Relaxed structures: P-3m1 Cs2PtC2(10-10) on Fd-3m Ge(110)

3 cells of Cs2PtC2(10-10) on 4 of Ge(110), with [1-210] along [001]; the film is strained by +2.6% and +0.4% in the plane and −1.2% along its normal. The learned potential PET-MAD placed the film on the substrate, for up to three pairs of terminations. DFT then relaxed up to 6 Å on each side of the interface, with the rest of the substrate held and the rest of the film rigid, and the same atoms of each slab alone.

The interface (30 C, 30 Cs, 88 Ge, 8 H and 15 Pt atoms), relaxed in r2SCAN+rVV10:
171
Lattice="0 5.658 0 -16.0032 0 0 0 0 60.48" pbc="T T F"
H -15.992 1.942 7.012
H -11.992 1.942 7.012
H -7.991 1.942 7.012
H -3.99 1.942 7.012
H -14.002 5.136 7.008
H -10.001 5.136 7.008
H -6 5.136 7.008
H -1.999 5.136 7.008
Ge -15.999 2.852 8.254
Ge -11.999 2.852 8.254
Ge -7.998 2.852 8.254
Ge -3.997 2.852 8.254
Ge -13.999 4.229 8.254
Ge -9.998 4.229 8.254
Ge -5.997 4.229 8.254
Ge -1.997 4.229 8.254
Ge -13.999 0.001 10.225
Ge -9.998 0.001 10.225
Ge -5.998 0.001 10.225
Ge -1.997 0.001 10.225
Ge -15.999 1.418 10.225
Ge -11.998 1.418 10.225
Ge -7.998 1.418 10.225
Ge -3.997 1.418 10.225
Ge -16.001 2.829 12.228
Ge -12.001 2.829 12.228
Ge -8 2.829 12.228
Ge -3.999 2.829 12.228
Ge -14 4.246 12.227
Ge -9.999 4.246 12.227
Ge -5.999 4.246 12.227
Ge -1.998 4.246 12.227
Ge -14.003 0 14.228
Ge -10.002 0 14.228
Ge -6.001 0 14.228
Ge -2 0 14.228
Ge -12.002 1.415 14.228
Ge -8.002 1.415 14.228
Ge -4.001 1.415 14.228
Ge 0 1.415 14.228
Ge -12.002 2.829 16.229
Ge -8.002 2.829 16.229
Ge -4.001 2.829 16.229
Ge 0 2.829 16.229
Ge -14.003 4.244 16.229
Ge -10.002 4.244 16.229
Ge -6.001 4.244 16.229
Ge -2 4.244 16.229
Ge -14.003 0 18.229
Ge -10.002 0 18.229
Ge -6.001 0 18.229
Ge -2 0 18.229
Ge -12.002 1.415 18.229
Ge -8.002 1.415 18.229
Ge -4.001 1.415 18.229
Ge 0 1.415 18.229
Ge -12.002 2.829 20.229
Ge -8.002 2.829 20.229
Ge -4.001 2.829 20.229
Ge 0 2.829 20.229
Ge -14.003 4.244 20.229
Ge -10.002 4.244 20.229
Ge -6.001 4.244 20.229
Ge -2 4.244 20.229
Ge -14.003 0 22.23
Ge -10.002 0 22.23
Ge -6.001 0 22.23
Ge -2 0 22.23
Ge -12.002 1.415 22.23
Ge -8.002 1.415 22.23
Ge -4.001 1.415 22.23
Ge 0 1.415 22.23
Ge -11.995 2.835 24.239
Ge -7.987 2.835 24.229
Ge -0.022 2.819 24.249
Ge -14.018 4.235 24.237
Ge -2.02 4.238 24.23
Ge -9.987 4.25 24.247
Ge -4.015 2.805 24.252
Ge -5.994 4.268 24.254
Ge -14.043 0.045 26.237
Ge -11.973 1.36 26.237
Ge -7.98 1.444 26.271
Ge -4.002 1.444 26.306
Ge -0.054 1.458 26.295
Ge -9.951 5.615 26.288
Ge -6.011 5.625 26.313
Ge -2.029 5.63 26.273
Ge -7.965 3.364 27.803
Ge -2.067 3.712 27.805
Ge -11.896 3.14 27.891
Ge -14.141 3.909 27.879
Ge -4.143 2.644 28.493
Ge -5.893 4.432 28.51
Ge -0.048 2.528 28.589
Ge -9.994 4.541 28.575
Cs -13.056 0.695 30.746
Cs -2.386 0.513 30.861
Cs -7.735 0.883 30.859
Pt -0.878 3.449 32.626
C -14.856 3.481 32.592
C -13.574 3.507 32.594
Pt -11.55 3.541 32.603
C -4.186 3.507 32.63
C -2.906 3.454 32.64
C -9.522 3.58 32.612
C -8.241 3.608 32.636
Pt -6.211 3.578 32.64
Cs -15.447 0.651 34.17
Cs -10.132 0.725 34.175
Cs -4.797 0.704 34.184
Cs -13.036 3.517 35.83
Cs -7.7 3.529 35.848
Cs -2.366 3.518 35.848
C -14.895 0.691 37.439
C -13.63 0.693 37.435
Pt -11.595 0.69 37.437
C -9.56 0.691 37.439
C -8.295 0.693 37.435
Pt -6.26 0.69 37.437
C -4.226 0.691 37.439
C -2.961 0.693 37.435
Pt -0.926 0.69 37.437
Cs -15.47 3.52 39.039
Cs -10.135 3.52 39.039
Cs -4.801 3.52 39.039
Cs -13.04 0.694 40.661
Cs -7.706 0.694 40.661
Cs -2.371 0.694 40.661
C -14.895 3.52 42.264
C -13.63 3.522 42.261
Pt -11.595 3.519 42.262
C -9.56 3.52 42.264
C -8.295 3.522 42.261
Pt -6.26 3.519 42.262
C -4.226 3.52 42.264
C -2.961 3.522 42.261
Pt -0.926 3.519 42.262
Cs -15.47 0.691 43.865
Cs -10.135 0.691 43.865
Cs -4.801 0.691 43.865
Cs -13.04 3.523 45.486
Cs -7.706 3.523 45.486
Cs -2.371 3.523 45.486
C -14.895 0.691 47.089
C -13.63 0.693 47.086
Pt -11.595 0.69 47.088
C -9.56 0.691 47.089
C -8.295 0.693 47.086
Pt -6.26 0.69 47.088
C -4.226 0.691 47.089
C -2.961 0.693 47.086
Pt -0.926 0.69 47.088
Cs -15.47 3.52 48.69
Cs -10.135 3.52 48.69
Cs -4.801 3.52 48.69
Cs -13.025 0.684 50.25
Cs -7.691 0.684 50.25
Cs -2.357 0.684 50.25
C -15.151 3.51 51.876
C -13.877 3.509 51.891
Pt -11.849 3.506 51.892
C -9.817 3.51 51.876
C -8.542 3.509 51.891
Pt -6.515 3.506 51.892
C -4.483 3.51 51.876
C -3.208 3.509 51.891
Pt -1.18 3.506 51.892
Cs -15.373 0.685 53.423
Cs -10.038 0.685 53.423
Cs -4.704 0.685 53.423

The strained slab of P-3m1 Cs2PtC2(10-10) alone (30 C, 30 Cs and 15 Pt atoms), relaxed in r2SCAN+rVV10:
75
Lattice="0 5.658 0 -16.0032 0 0 0 0 35.84" pbc="T T F"
Cs -13.06 0.696 6.784
Cs -7.724 0.698 6.784
Cs -2.39 0.698 6.784
C -14.612 3.524 8.256
C -13.335 3.524 8.27
Pt -11.307 3.525 8.264
C -9.277 3.525 8.256
C -8.001 3.525 8.27
Pt -5.972 3.526 8.265
C -3.943 3.525 8.256
C -2.667 3.525 8.27
Pt -0.638 3.525 8.265
Cs -15.456 0.693 9.923
Cs -10.122 0.693 9.922
Cs -4.787 0.694 9.923
Cs -13.007 3.519 11.489
Cs -7.675 3.52 11.489
Cs -2.34 3.52 11.489
C -14.899 0.688 13.099
C -13.634 0.69 13.095
Pt -11.6 0.688 13.097
C -9.565 0.688 13.099
C -8.3 0.69 13.095
Pt -6.265 0.688 13.097
C -4.231 0.688 13.099
C -2.966 0.69 13.095
Pt -0.931 0.688 13.097
Cs -15.474 3.517 14.699
Cs -10.14 3.517 14.699
Cs -4.805 3.517 14.699
Cs -13.045 0.692 16.321
Cs -7.711 0.692 16.321
Cs -2.376 0.692 16.321
C -14.899 3.517 17.924
C -13.634 3.519 17.921
Pt -11.6 3.517 17.922
C -9.565 3.517 17.924
C -8.3 3.519 17.921
Pt -6.265 3.517 17.922
C -4.231 3.517 17.924
C -2.966 3.519 17.921
Pt -0.931 3.517 17.922
Cs -15.474 0.688 19.524
Cs -10.14 0.688 19.524
Cs -4.805 0.688 19.524
Cs -13.045 3.521 21.146
Cs -7.711 3.521 21.146
Cs -2.376 3.521 21.146
C -14.899 0.688 22.75
C -13.634 0.69 22.746
Pt -11.6 0.688 22.748
C -9.565 0.688 22.75
C -8.3 0.69 22.746
Pt -6.265 0.688 22.748
C -4.231 0.688 22.75
C -2.966 0.69 22.746
Pt -0.931 0.688 22.748
Cs -15.474 3.517 24.35
Cs -10.14 3.517 24.35
Cs -4.805 3.517 24.35
Cs -13.03 0.681 25.91
Cs -7.696 0.681 25.91
Cs -2.361 0.681 25.91
C -15.156 3.507 27.536
C -9.822 3.507 27.536
C -4.487 3.507 27.536
C -13.881 3.506 27.551
Pt -11.854 3.503 27.552
C -8.547 3.506 27.551
Pt -6.519 3.503 27.552
C -3.213 3.506 27.551
Pt -1.185 3.503 27.552
Cs -15.378 0.683 29.083
Cs -10.043 0.683 29.083
Cs -4.709 0.683 29.083
